Relaxed point defects in MoO3 (Pnma)

Each is one defect in a periodic cell, named by the atoms that it adds and removes. Nearby atoms may have rearranged, and its site needn't be the most stable one. Unless it was free, the lattice is the bulk crystal's, which may come from another functional.

One O vacancy (Mo32O95, charge +2), loosely relaxed in r2SCAN+rVV10:
127
Lattice="0 7.3546 -7.8132 0 -7.3546 -7.8132 -13.7656 0 0" pbc="T T T"
Mo -5.442 0.919 -13.977
O -3.782 0.919 -13.807
O -5.979 -0.919 -13.67
O -1.257 -0.941 -13.734
O -7.808 0.918 -13.674
O -9.993 -0.937 -13.544
Mo -8.333 -0.92 -13.367
Mo -1.459 -0.943 -12.003
Mo -1.458 2.782 -12.004
O -5.669 -2.762 -11.795
O -12.848 -0.889 -11.784
O -3.104 -0.904 -11.813
O -10.809 0.919 -11.792
O -5.665 0.921 -11.795
O -0.823 0.92 -11.776
O -12.847 2.73 -11.78
O -3.104 2.743 -11.816
O -0.901 -2.764 -11.687
O -8.124 -0.919 -11.642
O -8.125 2.757 -11.643
O -10.649 -2.712 -11.541
Mo -12.297 -2.739 -11.389
Mo -12.409 0.92 -11.349
Mo -5.446 -2.758 -10.071
Mo -5.451 0.92 -10.071
Mo -5.446 4.597 -10.072
O -3.786 -2.761 -9.905
O -3.792 0.919 -9.894
O -3.785 4.598 -9.906
O -5.989 -4.595 -9.764
O -1.195 -4.608 -9.805
O -7.831 -2.761 -9.766
O -5.988 -0.922 -9.769
O -1.18 -0.885 -9.823
O -7.799 0.919 -9.77
O -1.182 2.723 -9.825
O -5.988 2.761 -9.764
O -7.83 4.597 -9.766
O -12.548 -2.76 -9.667
O -12.548 4.604 -9.668
O -10.004 -4.65 -9.632
O -10.004 -0.871 -9.634
O -12.438 0.918 -9.616
O -10.004 2.707 -9.634
Mo -8.337 -4.603 -9.461
Mo -8.338 -0.917 -9.464
Mo -8.338 2.753 -9.464
Mo -12.376 -6.437 -8.056
Mo -1.476 -4.579 -8.082
Mo -1.45 -0.908 -8.095
Mo -1.45 2.748 -8.096
Mo -1.474 6.418 -8.082
O -3.126 -4.59 -7.958
O -3.099 -0.919 -7.957
O -3.099 2.758 -7.957
O -3.124 6.428 -7.958
O -5.664 -6.438 -7.887
O -5.665 -2.757 -7.889
O -5.674 0.916 -7.888
O -5.665 4.599 -7.889
O -0.87 -6.434 -7.783
O -0.888 -2.751 -7.795
O -12.784 -0.897 -7.79
O -0.884 0.92 -7.787
O -12.785 2.738 -7.795
O -0.888 4.589 -7.796
O -12.857 -4.645 -7.669
O -8.123 -4.604 -7.74
O -10.665 -2.794 -7.668
O -8.122 -0.919 -7.742
O -8.121 2.757 -7.742
O -10.666 4.633 -7.669
O -8.123 6.441 -7.741
O -12.859 6.483 -7.669
O -10.793 -6.436 -7.567
Mo -12.247 0.92 -7.603
O -10.598 0.92 -7.633
Mo -12.309 -2.763 -7.469
Mo -12.31 4.604 -7.469
Mo -5.444 -2.759 -6.165
Mo -5.447 0.919 -6.166
Mo -5.444 4.598 -6.165
O -3.784 -2.758 -5.992
O -3.786 0.918 -6.002
O -3.783 4.595 -5.993
O -5.98 -4.597 -5.862
O -1.256 -4.577 -5.922
O -7.799 -2.76 -5.866
O -5.985 -0.92 -5.858
O -1.203 -0.915 -5.905
O -7.814 0.918 -5.86
O -5.985 2.758 -5.863
O -1.203 2.754 -5.905
O -7.799 4.597 -5.866
O -12.551 0.924 -5.797
O -9.994 -4.58 -5.733
O -12.526 -2.717 -5.748
O -9.993 -0.941 -5.731
O -9.992 2.78 -5.734
O -12.525 4.553 -5.748
Mo -8.334 -4.598 -5.554
Mo -8.327 -0.927 -5.556
Mo -8.327 2.763 -5.557
Mo -1.462 -0.907 -4.179
Mo -1.463 2.748 -4.179
O -5.669 -2.76 -3.982
O -3.111 -0.903 -4.034
Mo -12.238 0.921 -3.962
O -5.668 0.921 -3.984
O -3.112 2.742 -4.035
O -0.902 -2.75 -3.875
O -12.767 -0.899 -3.872
O -10.592 0.921 -3.899
O -0.882 0.92 -3.885
O -12.768 2.74 -3.869
O -8.121 -0.922 -3.833
O -8.121 2.76 -3.833
O -10.648 -2.8 -3.727
Mo -12.297 -2.774 -3.576
Mo -5.45 0.92 -2.259
O -3.79 0.919 -2.087
O -5.989 -0.921 -1.955
O -1.193 -0.908 -1.992
O -12.433 0.918 -1.979
O -7.797 0.918 -1.96
O -10.003 -0.868 -1.821
Mo -8.337 -0.916 -1.648

One O vacancy (Mo32O95), loosely relaxed in r2SCAN+rVV10:
127
Lattice="0 7.3546 -7.8132 0 -7.3546 -7.8132 -13.7656 0 0" pbc="T T T"
Mo -5.433 0.919 -13.971
O -3.776 0.919 -13.799
O -5.964 -0.919 -13.665
O -1.267 -0.925 -13.73
O -7.799 0.918 -13.675
O -9.984 -0.938 -13.543
Mo -8.331 -0.922 -13.372
Mo -1.458 -0.937 -12.001
Mo -1.457 2.777 -12.002
O -5.659 -2.762 -11.79
O -3.111 -0.906 -11.804
O -10.802 0.922 -11.757
O -5.658 0.921 -11.791
O -3.11 2.745 -11.807
O -0.936 -2.756 -11.695
O -12.897 -0.863 -11.743
O -0.873 0.92 -11.748
O -12.896 2.705 -11.741
O -10.641 -2.748 -11.579
O -8.107 -0.918 -11.645
O -8.108 2.756 -11.646
Mo -12.301 -2.767 -11.48
Mo -12.416 0.92 -11.33
Mo -5.435 -2.759 -10.065
Mo -5.441 0.919 -10.065
Mo -5.435 4.597 -10.065
O -3.779 -2.76 -9.895
O -3.785 0.919 -9.888
O -3.779 4.597 -9.895
O -5.972 -4.595 -9.759
O -1.213 -4.609 -9.807
O -7.816 -2.761 -9.767
O -5.973 -0.922 -9.764
O -1.204 -0.89 -9.816
O -7.786 0.918 -9.771
O -1.206 2.727 -9.818
O -5.973 2.76 -9.76
O -7.816 4.596 -9.767
O -12.55 -2.738 -9.695
O -12.549 4.581 -9.695
O -9.993 -4.647 -9.622
O -9.992 -0.87 -9.643
O -12.452 0.919 -9.593
O -9.991 2.708 -9.642
Mo -8.335 -4.603 -9.464
Mo -8.335 -0.917 -9.468
Mo -8.334 2.752 -9.468
Mo -12.391 -6.435 -8.052
Mo -1.466 -4.581 -8.086
Mo -1.441 -0.907 -8.089
Mo -1.441 2.746 -8.089
Mo -1.466 6.42 -8.085
O -5.656 -6.438 -7.883
O -3.124 -4.603 -7.939
O -5.658 -2.757 -7.885
O -3.098 -0.909 -7.932
O -5.664 0.916 -7.884
O -3.098 2.747 -7.931
O -5.658 4.598 -7.885
O -3.124 6.44 -7.94
O -0.894 -6.435 -7.784
O -0.936 -2.755 -7.795
O -0.905 0.92 -7.784
O -0.935 4.594 -7.795
O -12.901 -4.641 -7.71
O -8.104 -4.603 -7.74
O -10.654 -2.763 -7.708
O -12.841 -0.917 -7.732
O -8.109 -0.919 -7.743
O -12.841 2.758 -7.734
O -8.108 2.757 -7.743
O -10.654 4.603 -7.708
O -8.105 6.441 -7.741
O -12.902 6.48 -7.71
O -10.801 -6.436 -7.558
Mo -12.31 -2.748 -7.56
Mo -12.237 0.921 -7.591
O -10.582 0.92 -7.618
Mo -12.31 4.588 -7.56
Mo -5.434 -2.758 -6.159
Mo -5.438 0.919 -6.159
Mo -5.435 4.597 -6.159
O -3.777 -2.757 -5.986
O -3.782 0.918 -5.989
O -3.778 4.595 -5.985
O -5.964 -4.597 -5.857
O -1.265 -4.593 -5.918
O -7.785 -2.76 -5.866
O -5.97 -0.92 -5.853
O -1.22 -0.914 -5.904
O -7.804 0.918 -5.86
O -5.97 2.758 -5.858
O -1.219 2.753 -5.905
O -7.786 4.598 -5.866
O -12.524 -2.779 -5.776
O -12.528 0.922 -5.782
O -12.524 4.615 -5.775
O -9.984 -4.578 -5.733
O -9.982 -0.951 -5.733
O -9.982 2.79 -5.734
Mo -8.331 -4.597 -5.559
Mo -8.326 -0.926 -5.558
Mo -8.326 2.763 -5.558
Mo -1.441 -0.908 -4.179
Mo -1.442 2.748 -4.179
O -5.659 -2.76 -3.977
O -3.098 -0.9 -4.012
Mo -12.22 0.921 -3.951
O -5.663 0.92 -3.979
O -3.099 2.738 -4.014
O -0.935 -2.759 -3.883
O -12.822 -0.929 -3.869
O -10.567 0.921 -3.889
O -0.895 0.92 -3.885
O -12.822 2.771 -3.865
O -10.641 -2.763 -3.766
O -8.108 -0.923 -3.831
O -8.109 2.761 -3.831
Mo -12.3 -2.746 -3.667
Mo -5.44 0.919 -2.253
O -3.784 0.919 -2.082
O -5.972 -0.921 -1.95
O -1.212 -0.908 -1.994
O -12.427 0.918 -1.98
O -7.788 0.918 -1.959
O -9.993 -0.871 -1.812
Mo -8.335 -0.916 -1.652

One O vacancy (Mo32O95, charge +1, atomic moments summing to 0.9 μB), loosely relaxed in r2SCAN+rVV10:
127
Lattice="0 7.3546 -7.8132 0 -7.3546 -7.8132 -13.7656 0 0" pbc="T T T"
Mo -5.434 0.919 -13.972
O -3.775 0.919 -13.804
O -5.966 -0.919 -13.665
O -1.264 -0.934 -13.734
O -7.806 0.918 -13.671
O -9.981 -0.956 -13.541
Mo -8.326 -0.923 -13.366
Mo -1.46 -0.943 -12.005
Mo -1.457 2.781 -12.005
O -5.662 -2.762 -11.79
O -12.888 -0.886 -11.751
O -3.109 -0.9 -11.808
O -10.846 0.92 -11.84
O -5.66 0.921 -11.793
O -0.841 0.918 -11.766
O -3.107 2.737 -11.812
O -0.928 -2.762 -11.692
O -12.888 2.724 -11.746
O -8.111 -0.92 -11.64
O -8.112 2.756 -11.641
O -10.652 -2.732 -11.547
Mo -12.306 -2.764 -11.414
Mo -12.434 0.92 -11.337
Mo -5.437 -2.759 -10.066
Mo -5.445 0.92 -10.067
Mo -5.437 4.597 -10.066
O -3.778 -2.762 -9.901
O -3.788 0.92 -9.889
O -3.778 4.598 -9.901
O -5.977 -4.595 -9.759
O -1.209 -4.61 -9.807
O -7.824 -2.762 -9.764
O -5.977 -0.923 -9.764
O -1.195 -0.886 -9.823
O -7.787 0.918 -9.768
O -1.198 2.723 -9.824
O -5.978 2.761 -9.76
O -7.824 4.597 -9.764
O -12.557 -2.747 -9.673
O -12.557 4.591 -9.672
O -9.995 -4.659 -9.619
O -9.995 -0.865 -9.636
O -12.402 0.915 -9.604
O -9.994 2.7 -9.636
Mo -8.332 -4.604 -9.459
Mo -8.333 -0.917 -9.464
Mo -8.333 2.752 -9.464
Mo -12.401 -6.437 -8.053
Mo -1.473 -4.578 -8.085
Mo -1.444 -0.905 -8.094
Mo -1.445 2.744 -8.095
Mo -1.473 6.416 -8.085
O -5.659 -6.438 -7.883
O -3.127 -4.597 -7.945
O -5.655 -2.757 -7.886
O -3.098 -0.906 -7.945
O -5.669 0.916 -7.885
O -3.098 2.743 -7.943
O -5.655 4.597 -7.886
O -3.128 6.434 -7.947
O -0.878 -6.436 -7.782
O -0.919 -2.752 -7.794
O -12.813 -0.917 -7.762
O -0.885 0.919 -7.791
O -12.814 2.755 -7.768
O -0.919 4.589 -7.795
O -12.891 -4.637 -7.706
O -8.106 -4.604 -7.737
O -10.662 -2.783 -7.686
O -8.112 -0.921 -7.74
O -8.112 2.757 -7.74
O -10.662 4.62 -7.686
O -8.107 6.441 -7.737
O -12.892 6.473 -7.705
Mo -12.233 0.919 -7.586
O -10.581 0.92 -7.601
O -10.83 -6.436 -7.513
Mo -12.312 -2.754 -7.5
Mo -12.312 4.59 -7.501
Mo -5.436 -2.758 -6.16
Mo -5.44 0.919 -6.161
Mo -5.436 4.597 -6.16
O -3.777 -2.755 -5.984
O -3.782 0.918 -5.998
O -3.778 4.592 -5.984
O -5.967 -4.597 -5.857
O -1.26 -4.586 -5.921
O -7.781 -2.76 -5.863
O -5.974 -0.919 -5.853
O -1.21 -0.911 -5.908
O -7.811 0.918 -5.857
O -1.21 2.749 -5.908
O -5.974 2.757 -5.858
O -7.78 4.596 -5.863
O -12.526 -2.768 -5.76
O -12.545 0.922 -5.792
O -12.526 4.6 -5.761
O -9.981 -4.562 -5.731
O -9.983 -0.962 -5.73
O -9.982 2.799 -5.732
Mo -8.326 -4.596 -5.554
Mo -8.323 -0.928 -5.554
Mo -8.323 2.764 -5.554
Mo -1.448 -0.903 -4.182
Mo -1.448 2.743 -4.182
O -5.662 -2.76 -3.977
O -3.102 -0.889 -4.025
Mo -12.216 0.92 -3.954
O -5.661 0.921 -3.98
O -3.101 2.727 -4.027
O -0.928 -2.753 -3.879
O -12.801 -0.934 -3.877
O -10.566 0.92 -3.911
O -0.877 0.919 -3.881
O -12.802 2.771 -3.872
O -8.112 -0.924 -3.828
O -8.112 2.761 -3.829
O -10.651 -2.783 -3.733
Mo -12.305 -2.754 -3.6
Mo -5.444 0.92 -2.254
O -3.786 0.919 -2.079
O -5.977 -0.922 -1.951
O -1.208 -0.908 -1.994
O -12.4 0.915 -1.98
O -7.785 0.918 -1.957
O -9.995 -0.859 -1.807
Mo -8.332 -0.915 -1.646

One O vacancy (Mo32O95, charge +2), loosely relaxed in HSE06:
127
Lattice="0 7.3546 -7.8132 0 -7.3546 -7.8132 -13.7656 0 0" pbc="T T T"
Mo -5.483 0.919 -13.983
O -3.845 0.919 -13.806
O -6 -0.918 -13.667
O -1.255 -0.936 -13.721
O -7.81 0.92 -13.639
O -9.942 -0.957 -13.52
Mo -8.306 -0.92 -13.327
Mo -1.439 -0.946 -12.014
Mo -1.438 2.784 -12.014
O -5.69 -2.761 -11.777
O -3.064 -0.904 -11.819
O -10.9 0.92 -11.802
O -5.684 0.922 -11.78
O -0.823 0.919 -11.772
O -3.063 2.742 -11.819
O -0.909 -2.77 -11.693
O -12.884 -0.893 -11.73
O -12.885 2.732 -11.727
O -8.124 -0.919 -11.625
O -8.121 2.759 -11.626
O -10.721 -2.721 -11.509
Mo -12.35 -2.74 -11.361
Mo -12.46 0.919 -11.297
Mo -5.489 -2.759 -10.077
Mo -5.497 0.92 -10.078
Mo -5.489 4.597 -10.077
O -3.85 -2.762 -9.905
O -3.86 0.919 -9.889
O -3.851 4.6 -9.905
O -6.01 -4.594 -9.76
O -1.213 -4.605 -9.788
O -6.01 -0.923 -9.768
O -1.196 -0.889 -9.811
O -1.197 2.727 -9.811
O -6.01 2.763 -9.762
O -12.584 -2.759 -9.663
O -7.831 -2.761 -9.733
O -7.787 0.92 -9.738
O -12.584 4.601 -9.664
O -7.832 4.6 -9.733
O -9.956 -4.668 -9.601
O -9.956 -0.863 -9.607
O -12.429 0.918 -9.588
O -9.955 2.7 -9.61
Mo -8.312 -4.602 -9.421
Mo -8.313 -0.915 -9.426
Mo -8.313 2.754 -9.426
Mo -1.46 -4.572 -8.087
Mo -1.442 -0.903 -8.105
Mo -1.443 2.743 -8.106
Mo -1.46 6.411 -8.087
Mo -12.454 -6.435 -8.044
O -3.071 -0.908 -7.959
O -3.072 2.747 -7.959
O -5.685 -6.438 -7.869
O -3.09 -4.6 -7.944
O -5.679 -2.755 -7.873
O -5.694 0.917 -7.871
O -5.679 4.6 -7.873
O -3.09 6.438 -7.944
O -0.859 -6.435 -7.781
O -0.908 -2.745 -7.791
O -12.818 -0.897 -7.765
O -0.895 0.92 -7.793
O -12.817 2.737 -7.768
O -0.908 4.584 -7.792
O -12.904 -4.635 -7.691
O -8.121 -4.603 -7.723
O -10.744 -2.794 -7.659
O -8.116 -0.918 -7.728
O -8.12 2.758 -7.727
O -10.744 4.636 -7.66
O -8.118 6.443 -7.724
O -12.905 6.474 -7.691
Mo -12.306 0.92 -7.554
O -10.677 0.92 -7.576
O -10.93 -6.435 -7.444
Mo -12.365 -2.761 -7.444
Mo -12.365 4.601 -7.445
Mo -5.489 -2.759 -6.171
Mo -5.489 0.919 -6.173
Mo -5.489 4.599 -6.171
O -3.85 -2.754 -5.981
O -3.851 0.919 -6.003
O -3.85 4.593 -5.982
O -6 -4.597 -5.86
O -1.254 -4.581 -5.908
O -6.007 -0.918 -5.854
O -1.219 -0.906 -5.891
O -1.219 2.746 -5.892
O -6.008 2.757 -5.861
O -7.781 -2.759 -5.832
O -12.609 0.923 -5.776
O -7.815 0.92 -5.826
O -7.781 4.599 -5.832
O -9.943 -4.559 -5.704
O -12.545 -2.73 -5.742
O -9.94 -0.963 -5.717
O -9.94 2.803 -5.714
O -12.545 4.566 -5.743
Mo -8.306 -4.595 -5.514
Mo -8.299 -0.927 -5.518
Mo -8.299 2.766 -5.518
Mo -1.452 -0.904 -4.188
Mo -1.452 2.743 -4.188
O -5.69 -2.76 -3.964
O -3.08 -0.9 -4.034
O -5.68 0.922 -3.967
O -3.08 2.737 -4.034
O -0.908 -2.745 -3.881
O -12.796 -0.891 -3.852
Mo -12.287 0.92 -3.935
O -10.66 0.922 -3.934
O -0.89 0.92 -3.874
O -12.798 2.731 -3.85
O -8.127 -0.921 -3.816
O -8.123 2.761 -3.817
O -10.721 -2.796 -3.697
Mo -12.349 -2.774 -3.549
Mo -5.493 0.92 -2.264
O -3.855 0.919 -2.076
O -6.011 -0.921 -1.954
O -1.213 -0.91 -1.975
O -12.389 0.918 -1.961
O -7.783 0.92 -1.927
O -9.957 -0.848 -1.785
Mo -8.312 -0.913 -1.609

One O vacancy (Mo32O95, charge +1, atomic moments summing to 0.9 μB), loosely relaxed in HSE06:
127
Lattice="0 7.3546 -7.8132 0 -7.3546 -7.8132 -13.7656 0 0" pbc="T T T"
Mo -5.481 0.92 -13.982
O -3.844 0.92 -13.806
O -5.993 -0.918 -13.665
O -1.262 -0.928 -13.726
O -7.808 0.92 -13.638
O -9.939 -0.957 -13.517
Mo -8.305 -0.921 -13.328
Mo -1.441 -0.941 -12.02
Mo -1.441 2.78 -12.019
O -5.687 -2.762 -11.777
O -3.07 -0.899 -11.819
O -10.899 0.92 -11.775
O -5.682 0.922 -11.779
O -0.848 0.919 -11.766
O -3.069 2.738 -11.819
O -0.93 -2.758 -11.698
O -12.909 -0.879 -11.728
O -12.91 2.719 -11.726
O -8.117 -0.921 -11.625
O -8.114 2.761 -11.625
O -10.729 -2.737 -11.52
Mo -12.362 -2.761 -11.372
Mo -12.47 0.92 -11.288
Mo -5.483 -2.759 -10.076
Mo -5.492 0.92 -10.076
Mo -5.484 4.598 -10.076
O -3.846 -2.761 -9.905
O -3.857 0.92 -9.887
O -3.847 4.6 -9.904
O -6.003 -4.594 -9.76
O -1.22 -4.609 -9.79
O -6.003 -0.923 -9.768
O -1.211 -0.886 -9.812
O -1.212 2.724 -9.813
O -6.003 2.763 -9.761
O -7.825 -2.761 -9.732
O -12.594 -2.733 -9.662
O -7.784 0.92 -9.741
O -12.594 4.575 -9.661
O -7.825 4.601 -9.732
O -9.952 -4.664 -9.594
O -9.951 -0.867 -9.608
O -12.455 0.919 -9.58
O -9.951 2.703 -9.612
Mo -8.311 -4.601 -9.422
Mo -8.312 -0.915 -9.429
Mo -8.312 2.755 -9.429
Mo -1.459 -4.571 -8.091
Mo -1.439 -0.903 -8.108
Mo -1.44 2.742 -8.108
Mo -1.46 6.41 -8.092
Mo -12.471 -6.435 -8.038
O -3.071 2.742 -7.951
O -5.686 -6.438 -7.869
O -3.093 -4.607 -7.94
O -5.674 -2.755 -7.872
O -3.071 -0.904 -7.95
O -5.691 0.917 -7.871
O -5.675 4.601 -7.873
O -3.093 6.445 -7.94
O -0.866 -6.435 -7.78
O -0.934 -2.747 -7.795
O -12.85 -0.915 -7.751
O -0.903 0.92 -7.792
O -12.849 2.755 -7.751
O -0.934 4.586 -7.796
O -12.927 -4.624 -7.719
O -8.114 -4.605 -7.722
O -10.743 -2.783 -7.669
O -8.11 -0.917 -7.729
O -8.114 2.757 -7.728
O -10.742 4.625 -7.669
O -8.109 6.445 -7.723
O -12.928 6.462 -7.72
O -10.676 0.92 -7.58
Mo -12.369 -2.753 -7.467
Mo -12.309 0.92 -7.529
Mo -12.369 4.593 -7.468
O -10.951 -6.435 -7.42
Mo -5.483 -2.758 -6.17
Mo -5.485 0.919 -6.171
Mo -5.483 4.599 -6.17
O -3.847 -2.753 -5.978
O -3.848 0.92 -6.001
O -3.847 4.592 -5.979
O -5.994 -4.597 -5.859
O -1.261 -4.589 -5.913
O -6 -0.918 -5.854
O -1.22 -0.908 -5.9
O -1.22 2.748 -5.9
O -6.001 2.758 -5.861
O -12.551 -2.77 -5.759
O -7.775 -2.76 -5.835
O -12.586 0.922 -5.783
O -7.811 0.92 -5.826
O -12.552 4.607 -5.759
O -7.775 4.6 -5.835
O -9.939 -4.559 -5.701
O -9.934 -0.973 -5.721
O -9.934 2.812 -5.718
Mo -8.305 -4.594 -5.515
Mo -8.298 -0.927 -5.519
Mo -8.298 2.767 -5.52
Mo -1.424 -0.903 -4.195
Mo -1.423 2.742 -4.196
O -5.687 -2.759 -3.963
O -3.055 -0.892 -4.024
O -5.677 0.923 -3.967
O -3.055 2.73 -4.025
O -0.929 -2.756 -3.885
O -12.833 -0.949 -3.859
Mo -12.238 0.92 -3.911
O -10.611 0.921 -3.927
O -0.876 0.92 -3.882
O -12.834 2.788 -3.858
O -8.122 -0.924 -3.816
O -8.118 2.764 -3.816
O -10.728 -2.78 -3.706
Mo -12.362 -2.754 -3.559
Mo -5.488 0.92 -2.264
O -3.852 0.92 -2.074
O -6.004 -0.921 -1.954
O -1.22 -0.906 -1.977
O -12.368 0.919 -1.946
O -7.78 0.92 -1.928
O -9.952 -0.852 -1.777
Mo -8.311 -0.913 -1.609

One O vacancy (Mo32O95), loosely relaxed in HSE06:
127
Lattice="0 7.3546 -7.8132 0 -7.3546 -7.8132 -13.7656 0 0" pbc="T T T"
Mo -5.476 0.919 -13.978
O -3.841 0.919 -13.8
O -5.988 -0.918 -13.663
O -1.268 -0.917 -13.72
O -7.803 0.919 -13.644
O -9.936 -0.954 -13.522
Mo -8.306 -0.921 -13.333
Mo -1.438 -0.939 -12.015
Mo -1.438 2.779 -12.015
O -5.682 -2.761 -11.774
O -3.07 -0.897 -11.807
O -10.901 0.92 -11.775
O -5.679 0.922 -11.777
O -0.863 0.92 -11.752
O -3.07 2.736 -11.806
O -0.945 -2.755 -11.7
O -12.93 -0.867 -11.7
O -12.931 2.707 -11.7
O -8.115 -0.917 -11.627
O -8.111 2.756 -11.628
O -10.718 -2.754 -11.542
Mo -12.356 -2.771 -11.423
Mo -12.474 0.92 -11.28
Mo -5.479 -2.759 -10.072
Mo -5.489 0.92 -10.072
Mo -5.479 4.597 -10.072
O -3.844 -2.758 -9.899
O -3.856 0.92 -9.88
O -3.844 4.598 -9.899
O -5.996 -4.594 -9.757
O -1.231 -4.604 -9.794
O -5.999 -0.923 -9.765
O -1.216 -0.886 -9.803
O -1.215 2.725 -9.804
O -5.999 2.763 -9.758
O -7.823 -2.761 -9.736
O -12.587 -2.729 -9.676
O -7.777 0.919 -9.739
O -12.588 4.57 -9.677
O -7.823 4.599 -9.736
O -9.948 -4.663 -9.592
O -9.947 -0.86 -9.614
O -12.446 0.921 -9.568
O -9.947 2.697 -9.617
Mo -8.311 -4.601 -9.426
Mo -8.312 -0.915 -9.431
Mo -8.312 2.754 -9.431
Mo -12.462 -6.435 -8.052
Mo -1.454 -4.573 -8.094
Mo -1.428 -0.902 -8.098
Mo -1.428 2.742 -8.099
Mo -1.453 6.413 -8.094
O -5.68 -6.438 -7.867
O -3.091 -4.609 -7.931
O -5.673 -2.755 -7.87
O -3.064 -0.9 -7.932
O -5.689 0.917 -7.867
O -3.064 2.739 -7.935
O -5.673 4.599 -7.87
O -3.09 6.448 -7.93
O -0.883 -6.434 -7.791
O -0.951 -2.751 -7.793
O -0.908 0.921 -7.787
O -0.951 4.591 -7.794
O -12.941 -4.626 -7.733
O -8.106 -4.602 -7.724
O -10.735 -2.771 -7.686
O -12.87 -0.928 -7.707
O -8.108 -0.921 -7.729
O -12.869 2.767 -7.707
O -8.111 2.76 -7.729
O -10.734 4.613 -7.685
O -8.103 6.441 -7.725
O -12.942 6.465 -7.734
O -10.653 0.92 -7.56
O -10.929 -6.436 -7.461
Mo -12.367 -2.749 -7.508
Mo -12.29 0.92 -7.54
Mo -12.367 4.589 -7.507
Mo -5.48 -2.759 -6.166
Mo -5.482 0.919 -6.166
Mo -5.48 4.598 -6.166
O -3.846 -2.753 -5.974
O -3.847 0.92 -5.994
O -3.845 4.593 -5.975
O -5.989 -4.598 -5.857
O -1.268 -4.598 -5.908
O -5.995 -0.918 -5.851
O -1.227 -0.907 -5.892
O -1.226 2.748 -5.892
O -5.995 2.758 -5.858
O -12.55 -2.792 -5.761
O -7.771 -2.761 -5.833
O -12.574 0.921 -5.764
O -7.809 0.919 -5.828
O -12.551 4.63 -5.761
O -7.771 4.6 -5.833
O -9.937 -4.563 -5.706
O -9.93 -0.98 -5.718
O -9.93 2.818 -5.715
Mo -8.306 -4.595 -5.52
Mo -8.299 -0.927 -5.52
Mo -8.299 2.766 -5.52
Mo -1.423 -0.904 -4.189
Mo -1.422 2.744 -4.19
O -5.683 -2.759 -3.961
O -3.058 -0.894 -4.015
O -5.677 0.922 -3.964
O -3.057 2.732 -4.015
O -0.946 -2.759 -3.887
Mo -12.251 0.919 -3.933
O -10.618 0.92 -3.919
O -0.893 0.92 -3.877
O -12.848 -0.949 -3.843
O -8.116 -0.923 -3.814
O -12.849 2.788 -3.843
O -8.113 2.762 -3.815
O -10.717 -2.764 -3.729
Mo -12.356 -2.744 -3.61
Mo -5.484 0.92 -2.26
O -3.85 0.92 -2.074
O -5.996 -0.921 -1.951
O -1.231 -0.911 -1.981
O -12.387 0.919 -1.962
O -7.776 0.919 -1.926
O -9.949 -0.855 -1.776
Mo -8.311 -0.914 -1.613
